Relaxed surfaces of SrGa12O19 (P63/mmc)

Miller indices refer to the conventional cell with roughly a = 5.8 Å, c = 22.8 Å. A slab's termination, or an adsorbate's site, needn't be the most stable one. Unless it was free, the lattice is the bulk crystal's, which may come from another functional.

A (10-15) slab (96 Ga, 152 O and 8 Sr atoms), relaxed in r2SCAN with the first 96 atoms held:
256
Lattice="5.7988 0 0 2.8994 33.9018 0 0 0 28.7349" pbc="T T F"
O 1.411 8.075 11.937
O 4.388 8.075 11.937
Ga 5.799 11.478 11.918
O 1.489 14.848 11.929
O 4.31 14.848 11.929
O 5.799 25.041 11.92
O 2.899 31.817 11.915
O 5.799 31.782 11.944
Ga 2.899 9.319 12.03
Ga 2.899 16.097 12.048
O 2.899 25.009 11.952
Ga 5.799 20.681 12.097
Ga 1.437 6.234 12.355
Ga 4.362 6.234 12.355
O 1.548 17.641 12.399
O 4.251 17.641 12.399
O 1.548 4.159 12.485
O 4.251 4.159 12.485
O 1.586 10.8 12.533
O 4.213 10.8 12.533
Ga 5.799 3.11 12.659
Ga 2.899 19.024 12.761
Ga 2.899 1.035 12.863
O 4.213 27.247 12.99
O 7.384 27.247 12.99
O 4.251 33.888 13.037
O 7.347 33.888 13.037
O 4.251 20.406 13.124
O 7.347 20.406 13.124
Ga 4.362 31.813 13.168
Ga 7.236 31.813 13.168
Ga 5.799 17.366 13.426
Ga 2.899 21.95 13.474
Ga 2.899 28.728 13.493
O 2.899 6.23 13.607
O 5.799 6.265 13.578
O 2.899 13.038 13.571
O 5.799 13.006 13.602
O 4.31 23.199 13.593
O 7.288 23.199 13.593
Ga 5.799 26.569 13.605
O 4.388 29.973 13.586
O 7.21 29.973 13.586
Ga 1.462 14.253 13.72
Ga 4.336 14.253 13.72
Ga 2.899 4.358 14.056
O 2.899 9.115 14.062
Ga 2.899 11.157 14.055
O 2.899 15.698 14.078
Sr 5.799 8.998 14.167
O 5.799 15.655 14.2
O 5.799 2.173 14.287
O 2.899 2.298 14.256
Ga 5.799 0.213 14.448
O 5.799 32.029 14.641
O 2.899 32.154 14.61
O 2.899 18.672 14.697
Sr 2.899 25.329 14.729
O 5.799 18.629 14.818
Ga 5.799 23.171 14.841
O 5.799 25.213 14.835
Ga 5.799 29.97 14.84
Ga 4.362 20.074 15.176
Ga 7.236 20.074 15.176
O 1.489 4.355 15.311
O 4.31 4.355 15.311
Ga 2.899 7.758 15.292
O 1.411 11.128 15.303
O 4.388 11.128 15.303
O 2.899 21.321 15.294
O 5.799 21.289 15.326
O 2.899 28.063 15.318
O 5.799 28.097 15.289
Ga 5.799 5.6 15.404
Ga 5.799 12.377 15.422
Ga 2.899 16.961 15.471
Ga 1.462 2.514 15.729
Ga 4.336 2.514 15.729
O 1.352 13.921 15.773
O 4.447 13.921 15.773
O 1.352 0.44 15.86
O 4.447 0.44 15.86
O 1.314 7.08 15.907
O 4.485 7.08 15.907
Ga 5.799 33.292 16.033
Ga 5.799 15.304 16.135
Ga 2.899 31.218 16.238
O 4.485 23.528 16.364
O 7.113 23.528 16.364
O 4.447 30.169 16.411
O 7.15 30.169 16.411
O 4.447 16.687 16.498
O 7.15 16.687 16.498
Ga 4.336 28.094 16.542
Ga 7.261 28.094 16.542
Ga 2.899 13.647 16.8
Ga 5.799 7.38 7.487
O 2.899 26.122 7.808
O 2.899 5.57 7.901
O 5.799 5.619 7.892
O 5.799 28.687 7.892
O 5.799 26.182 8.111
O 5.799 32.239 8.104
Ga 4.342 27.384 8.281
Ga 7.256 27.384 8.281
Sr 2.899 32.865 8.296
O 2.899 1.987 8.446
Ga 2.899 3.856 8.368
O 1.423 11.612 8.381
O 4.376 11.612 8.381
O 2.899 28.652 8.358
Ga 5.799 30.43 8.4
O 5.799 1.431 8.534
O 4.411 18.679 8.524
O 7.187 18.679 8.524
Ga 5.799 19.872 8.72
Ga 5.799 12.73 8.803
O 1.396 8.043 8.995
O 4.403 8.043 8.995
O 4.49 21.388 8.968
O 7.108 21.388 8.968
Ga 1.45 9.994 9.111
Ga 4.349 9.994 9.111
O 1.337 14.332 9.144
O 4.462 14.332 9.144
Ga 2.899 15.194 9.055
Ga 2.899 6.844 9.197
Ga 2.899 24.951 9.197
Ga 5.799 4.843 9.476
Ga 5.799 22.632 9.451
Ga 1.426 1.659 9.691
Ga 4.373 1.659 9.691
O 1.498 3.743 9.723
O 4.301 3.743 9.723
O 4.474 24.119 9.711
O 7.124 24.119 9.711
O 4.454 30.676 9.694
O 7.143 30.676 9.694
Ga 2.899 21.052 9.9
Ga 2.899 29.769 9.92
Ga 5.799 25.658 10.031
Ga 5.799 32.432 10.12
O 2.899 10.061 10.244
O 2.899 16.685 10.154
Ga 4.394 18.039 10.238
Ga 7.204 18.039 10.238
O 4.302 26.845 10.151
O 7.295 26.845 10.151
O 4.335 33.665 10.171
O 7.263 33.665 10.171
O 5.799 9.947 10.321
O 5.799 16.748 10.28
Ga 5.799 8.041 10.662
O 5.799 12.811 10.711
Ga 5.799 14.916 10.65
O 2.899 19.352 10.806
O 5.799 19.432 10.757
O 2.899 5.913 10.901
O 5.799 6.082 10.897
Sr 2.899 12.647 10.86
Ga 2.899 3.906 11.127
O 2.899 1.951 11.201
O 5.799 1.828 11.257
O 2.899 22.352 11.398
O 5.799 22.407 11.355
Ga 2.899 26.895 11.523
O 2.899 28.845 11.478
Ga 2.899 33.693 11.486
Sr 5.799 29.096 11.565
Ga 4.345 23.765 11.809
Ga 7.253 23.765 11.809
Ga 5.799 18.186 16.786
Ga 5.799 25.093 16.829
O 5.799 2.434 16.925
Ga 2.899 22.896 16.927
O 4.28 26.255 16.948
O 7.318 26.255 16.948
O 2.899 2.571 16.982
O 2.899 9.288 17.006
O 4.408 19.478 16.986
O 7.19 19.478 16.986
Ga 1.458 10.59 17.13
Ga 4.341 10.59 17.13
O 5.799 9.337 17.249
Ga 5.799 0.594 17.423
Sr 2.899 5.211 17.392
O 5.799 5.462 17.411
Ga 5.799 7.389 17.42
O 2.899 11.93 17.547
O 5.799 11.988 17.484
O 2.899 32.51 17.62
O 5.799 32.386 17.681
Ga 5.799 30.392 17.78
Sr 5.799 21.75 18.043
O 2.899 28.29 18.009
O 5.799 28.417 17.982
O 2.899 14.897 18.135
O 5.799 14.979 18.086
O 2.899 21.531 18.14
Ga 2.899 19.461 18.252
Ga 2.899 26.336 18.348
O 2.899 24.362 18.521
O 2.899 17.589 18.606
O 5.799 24.228 18.561
O 1.432 0.66 18.732
O 4.367 0.66 18.732
O 1.439 7.428 18.737
O 4.36 7.428 18.737
Ga 1.494 16.329 18.67
Ga 4.305 16.329 18.67
O 5.799 17.633 18.728
Ga 2.899 1.865 18.79
Ga 2.899 8.662 18.891
Ga 5.799 4.575 19.011
Ga 5.799 13.309 19.009
O 1.563 3.693 19.192
O 4.236 3.693 19.192
O 1.604 10.231 19.209
O 4.195 10.231 19.209
O 4.407 30.612 19.151
O 7.19 30.612 19.151
Ga 4.333 32.639 19.206
Ga 7.264 32.639 19.206
Ga 2.899 11.695 19.483
Ga 2.899 29.489 19.465
Ga 5.799 9.388 19.596
O 4.226 20.001 19.735
O 7.372 20.001 19.735
Ga 4.364 24.369 19.708
Ga 7.234 24.369 19.708
Ga 5.799 27.397 19.714
Ga 5.799 19.18 19.784
O 4.32 26.251 19.79
O 7.278 26.251 19.79
O 1.589 12.949 19.926
O 4.21 12.949 19.926
Ga 2.899 21.68 20.046
Ga 2.899 14.457 20.154
O 2.899 32.898 20.346
O 1.514 15.648 20.372
O 4.285 15.648 20.372
Ga 2.899 3.907 20.497
O 4.337 22.751 20.465
O 7.261 22.751 20.465
Ga 5.799 30.475 20.528
O 5.799 32.355 20.461
Sr 5.799 1.392 20.639
O 5.799 5.689 20.567
Ga 1.443 6.952 20.626
Ga 4.356 6.952 20.626
O 2.899 2.1 20.782
O 2.899 8.156 20.796
O 2.899 5.65 21.023
O 5.799 8.237 21.01
O 5.799 28.755 20.96
O 2.899 29.016 21.151

A (10-19) slab (120 Ga, 190 O and 10 Sr atoms), relaxed in r2SCAN with the first 129 atoms held:
320
Lattice="5.7988 0 0 2.8994 50.6128 0 0 0 28.2193" pbc="T T F"
Ga 5.799 42.284 11.85
Ga 5.799 1.093 11.947
Sr 2.899 29.257 12.038
Ga 2.899 6.809 12.129
O 5.799 29.117 12.109
O 5.799 8.712 12.186
O 2.899 8.751 12.164
Ga 5.799 21.851 12.187
O 4.388 34.038 12.174
O 7.21 34.038 12.174
O 5.799 44.217 12.217
O 2.899 44.346 12.22
O 1.548 13.5 12.261
O 4.251 13.5 12.261
Ga 4.362 35.923 12.262
Ga 7.236 35.923 12.262
Ga 2.899 3.204 12.415
O 5.799 18.366 12.491
Ga 1.462 9.882 12.632
Ga 4.336 9.882 12.632
O 2.899 18.292 12.597
O 1.411 23.023 12.635
O 4.388 23.023 12.635
Ga 2.899 46.384 12.577
O 2.899 48.308 12.643
O 5.799 48.349 12.625
O 4.251 37.958 12.689
O 7.347 37.958 12.689
O 1.314 2.386 12.827
O 4.485 2.386 12.827
Ga 5.799 16.51 12.781
Ga 5.799 39.015 12.802
Ga 2.899 14.736 12.98
O 4.485 27.085 13.133
O 7.113 27.085 13.133
Ga 5.799 12.961 13.178
Ga 2.899 41.069 13.158
O 1.411 6.449 13.324
O 4.388 6.449 13.324
Ga 1.462 19.589 13.327
Ga 4.336 19.589 13.327
O 2.899 31.735 13.334
O 5.799 31.776 13.316
O 4.447 42.126 13.27
O 7.15 42.126 13.27
O 2.899 11.179 13.362
Ga 5.799 33.7 13.382
O 5.799 11.106 13.468
Ga 2.899 26.268 13.545
O 1.548 15.971 13.698
O 4.251 15.971 13.698
O 5.799 35.738 13.739
O 2.899 35.867 13.743
Ga 4.336 44.161 13.697
Ga 7.261 44.161 13.697
Ga 5.799 7.62 13.772
O 2.899 20.72 13.796
O 5.799 20.759 13.773
Ga 2.899 22.663 13.83
O 4.31 46.047 13.785
O 7.288 46.047 13.785
Sr 2.899 0.214 13.921
O 5.799 0.354 13.851
Ga 5.799 28.378 14.012
Ga 2.899 37.8 14.11
Ga 5.799 47.222 14.207
Sr 5.799 24.773 14.298
Ga 5.799 2.324 14.389
O 2.899 4.227 14.446
O 5.799 4.267 14.424
Ga 2.899 17.366 14.447
O 2.899 24.633 14.369
O 4.31 29.553 14.434
O 7.288 29.553 14.434
O 1.352 9.015 14.522
O 4.447 9.015 14.522
Ga 4.336 31.438 14.522
Ga 7.261 31.438 14.522
O 2.899 39.732 14.477
O 5.799 39.861 14.48
Ga 2.899 49.332 14.675
O 2.899 13.881 14.751
Ga 5.799 41.899 14.837
Ga 1.437 5.398 14.892
Ga 4.362 5.398 14.892
O 5.799 13.807 14.857
O 1.489 18.538 14.895
O 4.31 18.538 14.895
O 4.447 33.473 14.949
O 7.15 33.473 14.949
O 5.799 43.823 14.904
O 2.899 43.865 14.885
Ga 2.899 12.026 15.041
Ga 2.899 34.53 15.062
O 4.485 48.514 15.087
O 7.113 48.514 15.087
Ga 5.799 10.251 15.24
Ga 2.899 8.477 15.438
O 1.586 22.601 15.393
O 4.213 22.601 15.393
Ga 5.799 36.584 15.418
O 4.251 37.642 15.53
O 7.347 37.642 15.53
O 1.489 1.964 15.584
O 4.31 1.964 15.584
O 5.799 6.695 15.622
Ga 1.437 15.104 15.587
Ga 4.362 15.104 15.587
O 2.899 27.291 15.576
O 5.799 27.25 15.594
Ga 2.899 29.216 15.642
O 2.899 6.621 15.728
Ga 5.799 21.783 15.805
Ga 2.899 3.136 16.032
O 1.352 11.487 15.958
O 4.447 11.487 15.958
O 2.899 16.275 16.034
O 2.899 31.254 15.999
O 5.799 31.382 16.003
Ga 4.362 39.676 15.957
Ga 7.236 39.676 15.957
O 4.388 41.562 16.045
O 7.21 41.562 16.045
O 5.799 16.235 16.056
Ga 5.799 18.178 16.09
O 5.799 46.482 16.111
Sr 2.899 46.342 16.181
Ga 2.899 23.893 16.272
Ga 5.799 33.315 16.37
O 5.799 2.833 7.763
Ga 5.799 4.715 7.884
O 5.799 27.523 7.907
Ga 2.899 23.762 7.984
O 2.899 27.51 8.163
O 1.469 0.554 8.668
O 4.329 0.554 8.668
Ga 4.356 28.608 8.697
Ga 7.241 28.608 8.697
O 2.899 29.987 8.656
O 4.557 35.825 8.723
O 7.04 35.825 8.723
O 1.385 15.554 8.794
O 4.414 15.554 8.794
Ga 5.799 25.922 8.756
O 2.899 40.495 8.826
O 5.799 40.727 8.78
Ga 1.343 2.442 9.095
Ga 4.456 2.442 9.095
O 1.478 4.492 9.074
O 4.321 4.492 9.074
O 1.555 25.035 9.072
O 4.243 25.035 9.072
O 5.799 29.803 9.141
Ga 2.899 35.562 9.227
O 2.899 44.858 9.187
O 5.799 9.444 9.329
Ga 2.899 50.299 9.348
Ga 5.799 16.61 9.363
Ga 2.899 31.593 9.515
Ga 5.799 37.155 9.465
Sr 2.899 9.173 9.636
O 2.899 33.461 9.667
Ga 2.899 46.54 9.667
Ga 2.899 5.425 9.766
Ga 2.899 26.403 9.816
Sr 5.799 33.985 9.795
O 2.899 48.461 9.764
Ga 2.899 0.116 9.893
O 5.799 13.045 9.864
O 4.411 38.466 9.912
O 7.187 38.466 9.912
Ga 4.377 40.487 9.929
Ga 7.22 40.487 9.929
O 2.899 13.177 9.954
O 1.314 18.029 9.967
O 4.485 18.029 9.967
O 2.899 2.267 10.148
Ga 5.799 11.233 10.093
O 2.899 22.872 10.149
O 5.799 48.838 10.058
Ga 1.452 14.376 10.155
Ga 4.346 14.376 10.155
O 5.799 2.373 10.43
O 1.623 7.009 10.386
O 4.175 7.009 10.386
Ga 5.799 7.894 10.377
O 4.318 27.613 10.358
O 7.279 27.613 10.358
O 5.799 22.839 10.484
O 4.384 42.407 10.515
O 7.214 42.407 10.515
Ga 2.899 43.47 10.456
Ga 5.799 19.101 10.736
Ga 2.899 17.418 10.755
O 4.218 31.462 10.849
O 7.38 31.462 10.849
Ga 1.413 24.072 10.928
Ga 4.386 24.072 10.928
Ga 5.799 30.539 10.937
O 1.567 10.875 11.033
O 4.232 10.875 11.033
Ga 2.899 21.333 11.034
O 4.263 46.631 11.019
O 7.335 46.631 11.019
O 5.799 36.145 11.107
O 2.899 36.26 11.068
Ga 2.899 38.283 11.067
O 2.899 15.596 11.22
O 5.799 15.593 11.166
O 4.238 50.545 11.22
O 7.359 50.545 11.22
O 1.338 20.433 11.437
O 4.461 20.433 11.437
O 2.899 25.245 11.431
O 5.799 25.308 11.392
Ga 5.799 45.801 11.447
Ga 4.393 48.642 11.378
Ga 7.205 48.642 11.378
O 2.899 40.169 11.51
O 5.799 40.35 11.513
O 2.899 4.879 11.582
Ga 2.899 12.221 11.559
Ga 5.799 27.211 11.564
Sr 5.799 4.547 11.748
Ga 2.899 32.901 11.826
Ga 2.899 42.719 16.396
Sr 2.899 20.407 16.545
O 5.799 20.113 16.623
Ga 5.799 12.763 16.665
O 5.799 35.244 16.701
O 2.899 35.43 16.707
Ga 5.799 48.42 16.689
O 2.899 50.317 16.742
O 5.799 50.335 16.656
O 1.55 4.57 16.761
O 4.249 4.57 16.761
Ga 4.396 26.94 16.839
Ga 7.202 26.94 16.839
Ga 5.799 29.822 16.82
O 1.515 25.042 16.907
O 4.284 25.042 16.907
O 5.799 9.385 17.007
Ga 5.799 3.576 17.118
O 2.899 9.408 17.051
O 5.799 39.448 17.11
O 1.332 14.115 17.188
O 4.467 14.115 17.188
O 4.264 28.96 17.203
O 7.333 28.96 17.203
Ga 2.899 37.327 17.16
O 2.899 39.335 17.152
Ga 5.799 45.067 17.288
Ga 1.476 0.877 17.368
Ga 4.323 0.877 17.368
Ga 5.799 7.534 17.439
O 4.231 44.07 17.381
O 7.367 44.07 17.381
Ga 2.899 5.848 17.477
O 2.899 2.154 17.726
O 4.391 33.184 17.704
O 7.207 33.184 17.704
Ga 2.899 17.093 17.845
O 1.279 17.991 17.818
O 4.52 17.991 17.818
O 2.899 22.626 17.772
Ga 2.899 32.144 17.769
O 4.294 47.915 17.832
O 7.303 47.915 17.832
O 5.799 2.077 18.008
Ga 1.448 10.601 18.054
Ga 4.35 10.601 18.054
Ga 2.899 13.75 18.126
O 5.799 22.736 18.051
O 1.594 6.968 18.237
O 4.205 6.968 18.237
Ga 5.799 24.839 18.247
O 5.799 26.745 18.155
O 5.799 11.803 18.264
O 2.899 11.943 18.348
Ga 4.378 35.114 18.294
Ga 7.22 35.114 18.294
O 4.414 37.128 18.307
O 7.184 37.128 18.307
Ga 5.799 19.576 18.45
Sr 5.799 41.657 18.398
O 2.899 27.123 18.464
Ga 2.899 49.22 18.452
Sr 5.799 15.812 18.587
Ga 2.899 29.061 18.551
O 2.899 42.1 18.58
Ga 2.899 43.989 18.714
Ga 2.899 8.351 18.84
Ga 5.799 38.459 18.758
O 2.899 15.545 18.888
Ga 2.899 25.337 19.01
O 2.899 30.74 19.033
Ga 2.899 40.106 18.981
O 1.436 20.513 19.103
O 4.363 20.513 19.103
Ga 1.56 22.53 19.109
Ga 4.239 22.53 19.109
O 5.799 45.746 19.075
O 4.293 50.458 19.052
O 7.304 50.458 19.052
O 1.543 9.447 19.438
O 4.256 9.447 19.438
O 5.799 34.887 19.443
O 2.899 35.07 19.391
O 1.415 24.439 19.524
O 4.384 24.439 19.524
O 4.553 39.766 19.491
O 7.045 39.766 19.491
Ga 4.36 46.975 19.505
Ga 7.238 46.975 19.505
O 2.899 45.57 19.576
Ga 5.799 49.664 19.564
O 2.899 48.038 20.064
O 5.799 48.011 20.328
Ga 2.899 20.249 20.362
O 2.899 22.159 20.438

A (10-10) slab (48 Ga, 76 O and 4 Sr atoms), relaxed in r2SCAN with the first 76 atoms held:
128
Lattice="5.7988 0 0 0 22.7779 0 0 0 27.1179" pbc="T T F"
Ga 2.899 0 11.048
O 2.899 3.42 11.048
Ga 2.899 5.694 11.048
O 2.899 7.969 11.048
Ga 2.899 11.389 11.048
O 0 14.811 11.003
O 2.899 14.809 11.048
Ga 2.899 17.083 11.048
O 0 19.356 11.003
O 2.899 19.358 11.048
O 0 3.422 11.093
O 0 7.967 11.093
O 1.548 12.586 11.828
O 4.251 12.586 11.828
O 1.548 21.58 11.828
O 4.251 21.58 11.828
Ga 1.437 2.495 11.892
Ga 4.362 2.495 11.892
Ga 1.437 8.894 11.892
Ga 4.362 8.894 11.892
O 1.314 17.083 11.963
O 4.485 17.083 11.963
O 2.899 1.198 12.609
O 2.899 10.191 12.609
O 0 1.259 12.722
Sr 0 5.694 12.722
O 0 10.13 12.722
Ga 0 12.01 12.722
Ga 2.899 13.884 12.737
Ga 0 15.716 12.722
Ga 0 18.451 12.722
Ga 2.899 20.283 12.737
Ga 0 22.157 12.722
O 2.899 5.694 12.879
O 1.411 3.422 13.536
O 4.388 3.422 13.536
O 1.411 7.967 13.536
O 4.388 7.967 13.536
O 1.489 14.811 13.581
O 4.31 14.811 13.581
O 1.489 19.356 13.581
O 4.31 19.356 13.581
O 0 17.083 14.239
Ga 2.899 0.621 14.396
Ga 0 2.495 14.381
Ga 2.899 4.327 14.396
Ga 2.899 7.062 14.396
Ga 0 8.894 14.381
Ga 2.899 10.768 14.396
O 2.899 12.648 14.396
Sr 2.899 17.083 14.396
O 2.899 21.519 14.396
O 0 12.586 14.509
O 0 21.58 14.509
O 1.586 5.694 15.154
O 4.213 5.694 15.154
Ga 1.462 13.884 15.226
Ga 4.336 13.884 15.226
Ga 1.462 20.283 15.226
Ga 4.336 20.283 15.226
O 1.352 1.198 15.29
O 4.447 1.198 15.29
O 1.352 10.191 15.29
O 4.447 10.191 15.29
O 2.899 14.811 16.025
O 2.899 19.356 16.025
Ga 0 0 16.07
O 0 3.42 16.07
O 2.899 3.422 16.115
Ga 0 5.694 16.07
O 0 7.969 16.07
O 2.899 7.967 16.115
Ga 0 11.389 16.07
O 0 14.809 16.07
Ga 0 17.083 16.07
O 0 19.358 16.07
Sr 3.267 5.694 7.769
O 0.084 5.694 7.987
O 2.077 3.603 8.4
O 2.077 7.786 8.4
O 5.099 2.579 8.576
O 5.099 8.81 8.576
Ga 0.407 4.251 9.22
Ga 0.407 7.138 9.22
Ga 3.31 2.678 9.319
Ga 3.31 8.711 9.319
Ga 5.76 0.876 9.425
Ga 5.76 10.513 9.425
O 5.776 12.534 9.43
O 5.776 21.632 9.43
O 2.892 12.762 9.549
O 2.892 21.405 9.549
O 4.282 5.694 9.939
O 1.565 1.205 10.244
O 1.565 10.184 10.244
O 1.227 5.694 10.325
Ga 1.375 13.668 10.258
Ga 4.405 13.682 10.262
Ga 1.375 20.499 10.258
Ga 4.405 20.484 10.262
O 4.178 1.165 10.357
O 4.178 10.224 10.357
O 1.278 12.554 16.761
O 4.127 17.083 16.793
O 1.278 21.613 16.761
Ga 1.506 2.293 16.856
Ga 4.275 2.279 16.86
Ga 1.506 9.096 16.856
Ga 4.275 9.11 16.86
O 4.464 12.594 16.873
O 4.464 21.573 16.873
O 1.382 17.083 17.178
O 5.791 1.373 17.569
O 5.791 10.016 17.569
O 2.877 1.145 17.688
O 2.877 10.244 17.688
Ga 2.861 12.265 17.692
Ga 2.861 21.902 17.692
Ga 0.41 14.067 17.799
Ga 0.41 20.1 17.799
Ga 3.307 15.64 17.898
Ga 3.307 18.527 17.898
O 2.199 13.968 18.542
O 2.199 20.199 18.542
O 4.976 14.992 18.718
O 4.976 19.175 18.718
O 2.983 17.083 19.131
Sr 0.368 17.083 19.349

A (10-10) slab (48 Ga, 76 O and 4 Sr atoms), relaxed in r2SCAN with the first 90 atoms held:
128
Lattice="5.7988 0 0 0 22.7779 0 0 0 27.1179" pbc="T T F"
Sr 3.267 5.694 6.519
O 0.084 5.694 6.737
O 2.077 3.603 7.15
O 2.077 7.786 7.15
O 5.099 2.579 7.326
O 5.099 8.81 7.326
Ga 0.407 4.251 7.97
Ga 0.407 7.138 7.97
Ga 3.31 2.678 8.069
Ga 3.31 8.711 8.069
Ga 5.76 0.876 8.175
Ga 5.76 10.513 8.175
O 5.776 12.534 8.18
O 5.776 21.632 8.18
O 2.892 12.762 8.299
O 2.892 21.405 8.299
O 4.282 5.694 8.689
O 1.565 1.205 8.994
O 1.565 10.184 8.994
Ga 1.375 13.668 9.008
Ga 4.405 13.682 9.012
Ga 1.375 20.499 9.008
Ga 4.405 20.484 9.012
O 4.178 1.165 9.107
O 1.227 5.694 9.075
O 4.178 10.224 9.107
Ga 2.899 0 9.798
O 0 3.422 9.843
O 2.899 3.42 9.798
Ga 2.899 5.694 9.798
O 0 7.967 9.843
O 2.899 7.969 9.798
Ga 2.899 11.389 9.798
O 0 14.811 9.753
O 2.899 14.809 9.798
Ga 2.899 17.083 9.798
O 0 19.356 9.753
O 2.899 19.358 9.798
Ga 1.437 2.495 10.642
Ga 4.362 2.495 10.642
Ga 1.437 8.894 10.642
Ga 4.362 8.894 10.642
O 1.548 12.586 10.578
O 4.251 12.586 10.578
O 1.548 21.58 10.578
O 4.251 21.58 10.578
O 1.314 17.083 10.713
O 4.485 17.083 10.713
O 2.899 1.198 11.359
O 2.899 10.191 11.359
O 0 1.259 11.472
Sr 0 5.694 11.472
O 0 10.13 11.472
Ga 0 12.01 11.472
Ga 2.899 13.884 11.487
Ga 0 15.716 11.472
Ga 0 18.451 11.472
Ga 2.899 20.283 11.487
Ga 0 22.157 11.472
O 2.899 5.694 11.629
O 1.411 3.422 12.286
O 4.388 3.422 12.286
O 1.411 7.967 12.286
O 4.388 7.967 12.286
O 1.489 14.811 12.331
O 4.31 14.811 12.331
O 1.489 19.356 12.331
O 4.31 19.356 12.331
O 0 17.083 12.989
Ga 2.899 0.621 13.146
Ga 0 2.495 13.131
Ga 2.899 4.327 13.146
Ga 2.899 7.062 13.146
Ga 0 8.894 13.131
Ga 2.899 10.768 13.146
O 2.899 12.648 13.146
Sr 2.899 17.083 13.146
O 2.899 21.519 13.146
O 0 12.586 13.259
O 0 21.58 13.259
O 1.586 5.694 13.904
O 4.213 5.694 13.904
O 1.352 1.198 14.04
O 4.447 1.198 14.04
O 1.352 10.191 14.04
O 4.447 10.191 14.04
Ga 1.462 13.884 13.976
Ga 4.336 13.884 13.976
Ga 1.462 20.283 13.976
Ga 4.336 20.283 13.976
Ga 0 5.694 14.679
O 0.046 14.84 14.798
O 2.92 14.825 14.789
Ga 0.005 17.083 14.82
O 0.046 19.327 14.798
O 2.92 19.342 14.789
Ga 5.708 11.42 14.902
Ga 5.708 22.747 14.902
O 5.79 3.537 14.953
O 5.79 7.852 14.953
O 2.884 3.358 15.132
O 2.884 8.031 15.132
O 1.238 12.579 15.535
O 4.13 17.083 15.54
O 1.238 21.588 15.535
O 4.414 12.632 15.606
O 4.414 21.535 15.606
Ga 1.488 2.239 15.672
Ga 4.273 2.263 15.684
Ga 4.273 9.126 15.684
Ga 1.488 9.15 15.672
O 1.371 17.083 15.955
O 5.767 1.338 16.345
O 5.767 10.051 16.345
O 2.863 1.041 16.489
O 2.863 10.348 16.489
Ga 2.83 12.292 16.468
Ga 0.456 14.139 16.541
Ga 0.456 20.028 16.541
Ga 2.83 21.875 16.468
Ga 3.331 15.648 16.654
Ga 3.331 18.519 16.654
O 2.22 14.003 17.301
O 2.22 20.164 17.301
O 5 15.009 17.472
O 5 19.158 17.472
O 3.001 17.083 17.891
Sr 0.4 17.083 18.134

A (10-10) slab with H added as an adsorbate (48 Ga, 1 H, 76 O and 4 Sr atoms, net moment 0.3 μB), relaxed in r2SCAN with the first 90 atoms held:
129
Lattice="5.7988 0 0 0 22.7779 0 0 0 27.1179" pbc="T T F"
Sr 3.267 5.694 6.519
O 0.084 5.694 6.737
O 2.077 3.603 7.15
O 2.077 7.786 7.15
O 5.099 2.579 7.326
O 5.099 8.81 7.326
Ga 0.407 4.251 7.97
Ga 0.407 7.138 7.97
Ga 3.31 2.678 8.069
Ga 3.31 8.711 8.069
Ga 5.76 0.876 8.175
Ga 5.76 10.513 8.175
O 5.776 12.534 8.18
O 5.776 21.632 8.18
O 2.892 12.762 8.299
O 2.892 21.405 8.299
O 4.282 5.694 8.689
O 1.565 1.205 8.994
O 1.565 10.184 8.994
Ga 1.375 13.668 9.008
Ga 4.405 13.682 9.012
Ga 1.375 20.499 9.008
Ga 4.405 20.484 9.012
O 4.178 1.165 9.107
O 1.227 5.694 9.075
O 4.178 10.224 9.107
Ga 2.899 0 9.798
O 0 3.422 9.843
O 2.899 3.42 9.798
Ga 2.899 5.694 9.798
O 0 7.967 9.843
O 2.899 7.969 9.798
Ga 2.899 11.389 9.798
O 0 14.811 9.753
O 2.899 14.809 9.798
Ga 2.899 17.083 9.798
O 0 19.356 9.753
O 2.899 19.358 9.798
Ga 1.437 2.495 10.642
Ga 4.362 2.495 10.642
Ga 1.437 8.894 10.642
Ga 4.362 8.894 10.642
O 1.548 12.586 10.578
O 4.251 12.586 10.578
O 1.548 21.58 10.578
O 4.251 21.58 10.578
O 1.314 17.083 10.713
O 4.485 17.083 10.713
O 2.899 1.198 11.359
O 2.899 10.191 11.359
O 0 1.259 11.472
Sr 0 5.694 11.472
O 0 10.13 11.472
Ga 0 12.01 11.472
Ga 2.899 13.884 11.487
Ga 0 15.716 11.472
Ga 0 18.451 11.472
Ga 2.899 20.283 11.487
Ga 0 22.157 11.472
O 2.899 5.694 11.629
O 1.411 3.422 12.286
O 4.388 3.422 12.286
O 1.411 7.967 12.286
O 4.388 7.967 12.286
O 1.489 14.811 12.331
O 4.31 14.811 12.331
O 1.489 19.356 12.331
O 4.31 19.356 12.331
O 0 17.083 12.989
Ga 2.899 0.621 13.146
Ga 0 2.495 13.131
Ga 2.899 4.327 13.146
Ga 2.899 7.062 13.146
Ga 0 8.894 13.131
Ga 2.899 10.768 13.146
O 2.899 12.648 13.146
Sr 2.899 17.083 13.146
O 2.899 21.519 13.146
O 0 12.586 13.259
O 0 21.58 13.259
O 1.586 5.694 13.904
O 4.213 5.694 13.904
O 1.352 1.198 14.04
O 4.447 1.198 14.04
O 1.352 10.191 14.04
O 4.447 10.191 14.04
Ga 1.462 13.884 13.976
Ga 4.336 13.884 13.976
Ga 1.462 20.283 13.976
Ga 4.336 20.283 13.976
Ga 0 5.858 14.66
Ga 5.739 11.37 14.847
Ga 5.698 16.838 14.803
O 0.007 19.284 14.782
O 2.899 3.399 14.853
O 2.913 14.748 14.882
O 0.053 14.825 14.875
O 2.917 19.42 14.872
O 0 3.599 14.961
O 5.794 7.87 14.963
Ga 5.781 22.721 15.006
O 2.893 8.022 15.128
O 1.304 12.51 15.47
Ga 1.457 2.439 15.576
Ga 4.342 2.446 15.579
O 1.341 21.522 15.597
O 4.391 21.544 15.638
Ga 1.497 9.12 15.677
Ga 4.291 9.095 15.694
O 4.501 12.623 15.694
O 4.038 16.91 15.655
O 1.097 17.243 16.126
O 5.796 1.397 16.304
O 5.785 10.05 16.344
Ga 2.877 20.827 16.263
O 2.887 10.281 16.529
Ga 2.862 12.156 16.498
Ga 0.544 19.039 16.524
Ga 0.358 13.796 16.558
O 2.899 1.978 16.82
Ga 3.35 15.252 16.759
Ga 3.413 18.035 17.043
H 2.904 1.209 17.396
O 2.173 13.758 17.39
O 2.199 19.497 17.399
O 5.009 14.735 17.565
O 5.018 18.712 17.736
O 2.888 16.558 18.048
Sr 0.457 16.606 18.414
